Relaxed surfaces of Zn4PSeSCl (Pmmn)

Miller indices refer to the conventional cell with roughly a = 3.9 Å, b = 3.9 Å, c = 22.1 Å. A slab's termination, or an adsorbate's site, needn't be the most stable one. Unless it was free, the lattice is the bulk crystal's, which may come from another functional.

A (001) slab (2 Cl, 2 P, 2 S, 2 Se and 8 Zn atoms), relaxed in r2SCAN with the first 8 atoms held:
16
Lattice="3.9358 0 0 0 3.9308 0 0 0 33.0634" pbc="T T F"
Se 0 1.965 12.219
Zn 1.968 1.965 13.663
P 1.968 0 15.057
Zn 0 0 16.297
Zn 1.968 1.965 16.767
P 0 1.965 18.006
Zn 0 0 19.4
Se 1.968 0 20.845
Cl 0 1.965 6.965
Zn 1.968 1.965 8.213
S 1.968 0 9.483
Zn 0 0 10.775
Zn 1.968 1.965 22.289
S 0 1.965 23.58
Zn 0 0 24.85
Cl 1.968 0 26.098
